Relaxed structures from a DFT study of one Mo atom on free-standing pristine monolayer 1T-PtSe2

They can include metastable forms and reference structures, such as a clean host or a free molecule. Learned potentials proposed many of the starting structures, and made any amorphous part.

A slab (MoPt16Se32, net moment 4 μB), relaxed in r2SCAN+rVV10:
49
Lattice="14.737 0 0 -7.3685 12.7626 0 0 0 17" pbc="T T F"
Se 4.652 2.688 6.328
Se 8.241 2.687 6.33
Se 6.446 5.796 6.329
Se 0.88 2.641 6.446
Se 12.01 2.641 6.447
Se -0.923 5.852 6.416
Se 2.749 5.858 6.396
Se 10.141 5.857 6.396
Se -2.764 9.04 6.417
Se 0.918 9.04 6.417
Se 4.6 9.084 6.447
Se 8.29 9.084 6.447
Se -4.643 12.208 6.447
Se -0.923 12.218 6.396
Se 2.796 12.208 6.447
Se 6.445 12.232 6.513
Pt 2.78 1.608 7.706
Pt 6.445 1.603 7.687
Pt 10.111 1.608 7.707
Pt -2.765 4.789 7.741
Pt 0.919 4.789 7.741
Pt 4.609 4.784 7.687
Pt 8.281 4.783 7.687
Pt -4.606 7.977 7.741
Pt -0.923 7.977 7.744
Pt 2.76 7.977 7.742
Pt 6.445 7.955 7.707
Pt -2.764 11.167 7.741
Pt 0.917 11.167 7.741
Pt -0.923 1.601 7.832
Pt -6.446 11.166 7.832
Pt 4.599 11.166 7.832
Se 4.616 0.554 9.034
Se 8.274 0.554 9.034
Se 2.785 3.724 9.034
Se 6.445 3.723 9.012
Se 10.105 3.725 9.034
Se 4.615 6.893 9.034
Se 8.276 6.893 9.034
Se -0.923 3.755 9.101
Se -2.77 6.911 9.065
Se 0.924 6.911 9.065
Se -4.58 10.089 9.101
Se -0.923 10.11 9.065
Se 2.734 10.089 9.101
Se 0.931 0.54 9.202
Se 11.96 0.539 9.203
Se 6.446 10.091 9.203
Mo 6.446 12.233 10.672

A slab (MoPt16Se32, net moment 4 μB), relaxed in r2SCAN+rVV10:
49
Lattice="14.737 0 0 -7.3685 12.7626 0 0 0 17" pbc="T T F"
Se 0.934 2.669 6.405
Se 4.612 2.661 6.378
Se 8.279 2.66 6.378
Se 11.957 2.669 6.405
Se -0.923 5.837 6.424
Se 2.766 5.858 6.379
Se 6.445 5.85 6.366
Se 10.124 5.858 6.378
Se -2.759 9.044 6.404
Se 0.913 9.045 6.405
Se 4.6 9.034 6.379
Se 8.291 9.033 6.378
Se -4.619 12.239 6.424
Se -0.923 12.225 6.404
Se 2.773 12.239 6.424
Se 6.445 12.215 6.405
Pt -0.923 1.597 7.691
Pt 2.779 1.618 7.737
Pt 6.446 1.6 7.712
Pt 10.112 1.618 7.737
Pt 0.947 4.791 7.738
Pt 4.601 4.785 7.702
Pt 8.29 4.786 7.702
Pt 11.944 4.791 7.737
Pt -0.923 7.976 7.737
Pt 2.764 7.976 7.713
Pt 6.445 7.981 7.702
Pt 10.127 7.976 7.712
Pt 4.614 11.142 7.738
Pt 8.277 11.142 7.737
Pt -2.766 11.169 7.736
Pt 0.92 11.169 7.737
Se 6.445 3.732 9.028
Se 4.611 6.91 9.028
Se 8.28 6.91 9.028
Se 0.926 0.528 9.112
Se 4.615 0.541 9.056
Se 8.276 0.541 9.057
Se 11.966 0.529 9.112
Se -0.923 3.732 9.113
Se 2.783 3.736 9.066
Se 10.108 3.736 9.065
Se -2.778 6.92 9.056
Se 0.932 6.92 9.057
Se -4.609 10.091 9.056
Se -0.923 10.105 9.061
Se 2.763 10.091 9.057
Se 6.446 10.08 9.065
Mo 13.813 1.596 10.634

A slab (MoPt16Se32, net moment 4 μB), relaxed in r2SCAN+rVV10:
49
Lattice="14.737 0 0 -7.3685 12.7626 0 0 0 17" pbc="T T F"
Se 8.296 2.708 6.328
Se 11.887 2.709 6.328
Se 10.092 5.818 6.328
Se 0.919 2.663 6.445
Se 4.528 2.662 6.446
Se -0.948 5.879 6.396
Se 2.724 5.874 6.416
Se 6.396 5.879 6.395
Se -2.801 9.104 6.445
Se 0.883 9.062 6.416
Se 4.565 9.062 6.416
Se 8.248 9.105 6.446
Se -0.996 12.231 6.445
Se 2.724 12.239 6.396
Se 6.443 12.23 6.445
Se -4.645 12.253 6.512
Pt 6.427 1.629 7.706
Pt 10.092 1.625 7.686
Pt 13.757 1.629 7.705
Pt 0.882 4.81 7.741
Pt 4.566 4.81 7.74
Pt 8.256 4.805 7.686
Pt 11.928 4.805 7.686
Pt -0.959 7.998 7.741
Pt 2.724 7.999 7.743
Pt 6.407 7.998 7.74
Pt 10.092 7.977 7.706
Pt 0.883 11.189 7.741
Pt 4.564 11.189 7.741
Pt 2.724 1.623 7.831
Pt -2.799 11.188 7.83
Pt 8.246 11.188 7.831
Se 8.263 0.575 9.034
Se 11.921 0.575 9.033
Se -0.985 3.746 9.033
Se 6.433 3.746 9.034
Se 10.092 3.745 9.011
Se -2.814 6.914 9.034
Se 8.261 6.914 9.034
Se 2.724 3.776 9.1
Se 0.877 6.934 9.065
Se 4.57 6.933 9.064
Se -0.934 10.111 9.099
Se 2.724 10.131 9.065
Se 6.381 10.111 9.1
Se 0.869 0.562 9.201
Se 4.577 0.56 9.202
Se -4.644 10.114 9.202
Mo -4.649 12.256 10.672

A slab (MoPt16Se32), relaxed in r2SCAN+rVV10:
49
Lattice="14.737 0 0 -7.3685 12.7626 0 0 0 17" pbc="T T F"
Pt 7.822 10.899 6.774
Se 8.399 8.593 6.93
Se 6.114 12.553 6.931
Se 4.651 9.069 7.198
Se 4.562 2.629 7.341
Se 0.947 2.675 7.348
Se 8.279 2.655 7.283
Se 11.966 2.727 7.304
Se 6.442 5.809 7.264
Se 10.185 5.811 7.303
Se 2.779 5.854 7.3
Se -2.738 9.057 7.347
Se 0.931 9.055 7.3
Se -4.652 12.206 7.271
Se -0.97 12.212 7.341
Se 2.723 12.25 7.264
Se -0.901 5.863 7.352
Pt 6.504 7.982 8.506
Pt 4.637 11.217 8.507
Pt -0.923 1.636 8.62
Pt 6.438 1.592 8.638
Pt 10.13 1.61 8.606
Pt 4.617 4.785 8.627
Pt 8.3 4.781 8.606
Pt -4.573 7.959 8.619
Pt 2.809 8.005 8.584
Pt 0.924 11.181 8.627
Pt 2.75 1.593 8.711
Pt -2.739 4.802 8.683
Pt 0.95 4.807 8.662
Pt -0.89 7.995 8.661
Pt -2.773 11.16 8.709
Mo -6.091 11.379 9.15
Se 6.518 10.147 9.809
Se 8.3 0.548 9.944
Se 11.979 0.532 9.899
Se 6.465 3.727 9.944
Se 8.291 6.921 9.898
Se 4.667 6.972 9.897
Se 2.843 10.131 9.897
Se 4.609 0.536 10.019
Se -0.888 3.74 10.01
Se 10.13 3.724 9.961
Se 2.789 3.763 10.002
Se -2.733 6.937 10.009
Se 0.984 6.952 9.964
Se -0.876 10.109 10.001
Se 0.891 0.728 10.226
Se -4.455 9.985 10.222

A slab (MoPt16Se32), relaxed in r2SCAN+rVV10:
49
Lattice="14.737 0 0 -7.3685 12.7626 0 0 0 17" pbc="T T F"
Pt -5.908 10.924 6.663
Se -4.212 12.554 6.79
Se 8.167 8.64 6.927
Se -2.816 9.072 7.145
Se 0.892 2.7 7.206
Se 4.638 2.749 7.2
Se 8.307 2.676 7.221
Se 11.98 2.675 7.247
Se 10.123 5.84 7.215
Se -0.947 5.873 7.225
Se 0.918 9.063 7.243
Se 6.459 12.238 7.205
Se -0.863 12.256 7.191
Se 2.746 5.88 7.273
Se 6.402 5.869 7.271
Se 4.585 9.068 7.324
Se 2.844 12.21 7.306
Pt -2.787 11.23 8.424
Pt 2.766 1.635 8.457
Pt 6.453 1.622 8.526
Pt -0.966 8.014 8.522
Pt 10.076 7.998 8.474
Pt -0.917 1.624 8.563
Pt 10.145 1.607 8.575
Pt 0.889 4.811 8.563
Pt 4.575 4.8 8.604
Pt 8.276 4.801 8.558
Pt 11.955 4.809 8.56
Pt 2.73 7.997 8.61
Pt 6.403 7.979 8.631
Pt 0.925 11.19 8.568
Pt 4.643 11.171 8.689
Mo 7.765 11.046 8.969
Se 4.581 0.555 9.787
Se -2.818 6.985 9.843
Se -0.997 10.144 9.834
Se -4.673 10.178 9.759
Se 0.931 0.529 9.875
Se 8.276 0.558 9.883
Se 11.997 0.577 9.939
Se 2.708 3.703 9.896
Se 6.438 3.725 9.891
Se 10.114 3.739 9.879
Se -0.936 3.755 9.9
Se 0.856 6.945 9.893
Se 8.296 6.925 9.883
Se 4.555 6.909 9.961
Se 2.705 10.114 9.962
Se 6.169 9.889 10.337

A slab (MoPt16Se32, net moment 2 μB), relaxed in r2SCAN+rVV10:
49
Lattice="14.737 0 0 -7.3685 12.7626 0 0 0 17" pbc="T T F"
Se 5.842 12.58 6.601
Se 7.826 9.351 6.854
Se -5.106 12.477 6.854
Se 0.868 2.743 7.177
Se 11.849 2.782 7.214
Se 4.506 9.045 7.177
Se 2.594 12.278 7.214
Se 4.574 2.646 7.258
Se 8.205 2.708 7.291
Se 2.736 5.865 7.315
Se 6.442 5.883 7.258
Se -0.919 5.887 7.406
Se 10.149 5.955 7.418
Se 0.89 9.02 7.406
Se -1.004 12.163 7.418
Se -2.687 8.996 7.519
Pt -5.007 10.335 8.021
Mo 7.477 11.636 8.006
Pt 13.734 1.596 8.403
Pt 4.564 11.238 8.403
Pt 2.685 1.58 8.5
Pt 6.422 8.052 8.5
Pt 6.383 1.597 8.633
Pt 10.047 1.644 8.566
Pt 0.934 4.763 8.648
Pt 4.603 4.787 8.582
Pt 8.255 4.841 8.633
Pt 2.789 7.977 8.648
Pt 11.969 4.785 8.684
Pt 0.919 11.172 8.684
Pt -4.431 7.913 8.935
Pt -0.847 7.934 8.856
Pt -2.621 11.048 8.935
Se 0.811 0.519 9.78
Se 11.928 0.558 9.796
Se 6.404 10.205 9.78
Se 4.489 0.543 9.921
Se -0.904 3.601 9.904
Se 2.79 3.674 9.92
Se 6.414 3.742 9.929
Se 4.66 6.914 9.92
Se 8.221 7.008 9.921
Se 2.877 10.15 9.904
Se 8.254 0.572 9.952
Se 10.079 3.733 9.953
Se 1.06 6.833 10.069
Se -2.582 6.734 10.222
Se -0.675 10.036 10.222
Se -4.286 9.919 10.399

A slab (MoPt16Se32, net moment 4 μB), relaxed in r2SCAN+rVV10:
49
Lattice="14.737 0 0 -7.3685 12.7626 0 0 0 17" pbc="T T F"
Se 0.931 2.653 6.421
Se 4.62 2.674 6.376
Se 8.299 2.667 6.364
Se 11.978 2.674 6.375
Se 6.454 5.849 6.376
Se 10.144 5.849 6.375
Se -0.906 5.861 6.401
Se 2.767 5.861 6.401
Se 0.931 9.041 6.401
Se 8.299 9.031 6.403
Se -2.766 9.055 6.421
Se 4.627 9.055 6.421
Se -4.581 12.247 6.403
Se -0.903 12.24 6.376
Se 2.764 12.24 6.376
Se 6.442 12.247 6.403
Pt 2.8 1.608 7.735
Pt 6.454 1.602 7.7
Pt 10.144 1.602 7.7
Pt 13.798 1.607 7.735
Pt -2.757 4.792 7.709
Pt 0.931 4.793 7.733
Pt 4.618 4.792 7.71
Pt 8.299 4.797 7.7
Pt -0.912 7.985 7.733
Pt 2.774 7.985 7.734
Pt 6.467 7.958 7.735
Pt 10.131 7.958 7.735
Pt -6.438 11.175 7.689
Pt -2.736 11.197 7.735
Pt 0.931 11.179 7.71
Pt 4.597 11.197 7.735
Se 8.299 0.548 9.026
Se 6.464 3.726 9.026
Se 10.134 3.726 9.025
Se 0.931 0.547 9.109
Se 4.636 0.552 9.063
Se 11.962 0.552 9.063
Se -0.924 3.736 9.053
Se 2.785 3.736 9.053
Se -2.755 6.907 9.053
Se 0.931 6.921 9.058
Se 4.616 6.907 9.054
Se 8.299 6.896 9.063
Se -4.589 10.108 9.109
Se -0.9 10.119 9.053
Se 2.761 10.12 9.054
Se 6.451 10.108 9.109
Mo -6.438 11.175 10.636

A slab (MoPt16Se32), relaxed in r2SCAN+rVV10:
49
Lattice="14.737 0 0 -7.3685 12.7626 0 0 0 17" pbc="T T F"
Pt 7.797 10.818 6.664
Se 8.36 8.535 6.791
Se 6.147 12.533 6.925
Se 4.646 9.065 7.145
Se 8.282 2.631 7.22
Se 2.771 5.836 7.243
Se 6.428 5.783 7.19
Se 10.18 5.773 7.199
Se -2.726 9.04 7.206
Se 0.941 9.046 7.224
Se -4.618 12.211 7.205
Se -0.923 12.213 7.246
Se 2.746 12.239 7.213
Se 4.534 2.595 7.306
Se 0.943 2.657 7.323
Se 12.001 2.684 7.27
Se -0.899 5.844 7.272
Pt 6.5 7.961 8.424
Pt 8.297 4.764 8.525
Pt -4.586 7.95 8.458
Pt 2.805 7.992 8.521
Pt 4.638 11.2 8.473
Pt -0.91 1.628 8.63
Pt 6.439 1.574 8.575
Pt 10.138 1.595 8.556
Pt -2.749 4.801 8.603
Pt 0.943 4.8 8.609
Pt 4.61 4.766 8.567
Pt -0.896 7.987 8.562
Pt -2.752 11.145 8.563
Pt 0.937 11.168 8.559
Pt 2.735 1.556 8.689
Mo -6.3 11.673 8.972
Se 8.308 6.917 9.787
Se 4.665 6.954 9.834
Se 2.84 10.111 9.843
Se 6.53 10.12 9.758
Se 4.62 0.485 9.939
Se 8.3 0.534 9.878
Se 11.967 0.515 9.882
Se 6.464 3.716 9.882
Se 10.126 3.724 9.89
Se 0.968 6.949 9.893
Se -2.765 6.966 9.895
Se -4.622 10.091 9.878
Se -0.897 10.096 9.899
Se -0.912 3.763 9.96
Se 2.788 3.763 9.962
Se 0.862 0.874 10.335

A slab (MoPt16Se32), relaxed in r2SCAN+rVV10:
49
Lattice="14.737 0 0 -7.3685 12.7626 0 0 0 17" pbc="T T F"
Se 5.946 12.453 6.578
Se -5.171 12.463 6.788
Se 0.89 2.677 7.087
Se 11.844 2.745 7.094
Se 4.594 8.973 7.091
Se 2.649 12.24 7.105
Se 4.563 2.599 7.226
Se 8.207 2.662 7.197
Se -0.953 5.848 7.212
Se 2.739 5.819 7.183
Se 6.438 5.837 7.192
Se 0.902 9.001 7.238
Se 8.299 9.028 7.216
Se 10.092 5.921 7.256
Se -1.033 12.125 7.414
Se -2.741 9.094 7.503
Mo 7.537 11.323 7.951
Pt 13.723 1.572 8.278
Pt 4.592 11.17 8.317
Pt 10.066 1.598 8.462
Pt 2.662 1.659 8.525
Pt 0.906 4.749 8.501
Pt 4.591 4.764 8.508
Pt 8.254 4.791 8.544
Pt 11.936 4.785 8.524
Pt 2.78 7.942 8.498
Pt 6.427 7.955 8.499
Pt 6.39 1.569 8.586
Pt -0.872 7.916 8.64
Pt 0.96 11.13 8.564
Pt -4.605 7.998 8.726
Pt -2.53 11.026 9.063
Pt -4.992 11.748 9.151
Se 11.947 0.514 9.674
Se -0.944 3.634 9.764
Se 10.096 3.697 9.838
Se 4.601 6.888 9.828
Se 2.886 10.093 9.789
Se 6.364 10.114 9.795
Se 8.288 0.522 9.863
Se 0.749 0.637 9.884
Se 2.753 3.728 9.85
Se 6.417 3.72 9.863
Se 0.999 6.843 9.898
Se 8.219 6.903 9.904
Se 4.573 0.573 10.034
Se -2.727 6.828 9.954
Se -0.57 9.921 10.095
Se -4.285 9.86 10.422
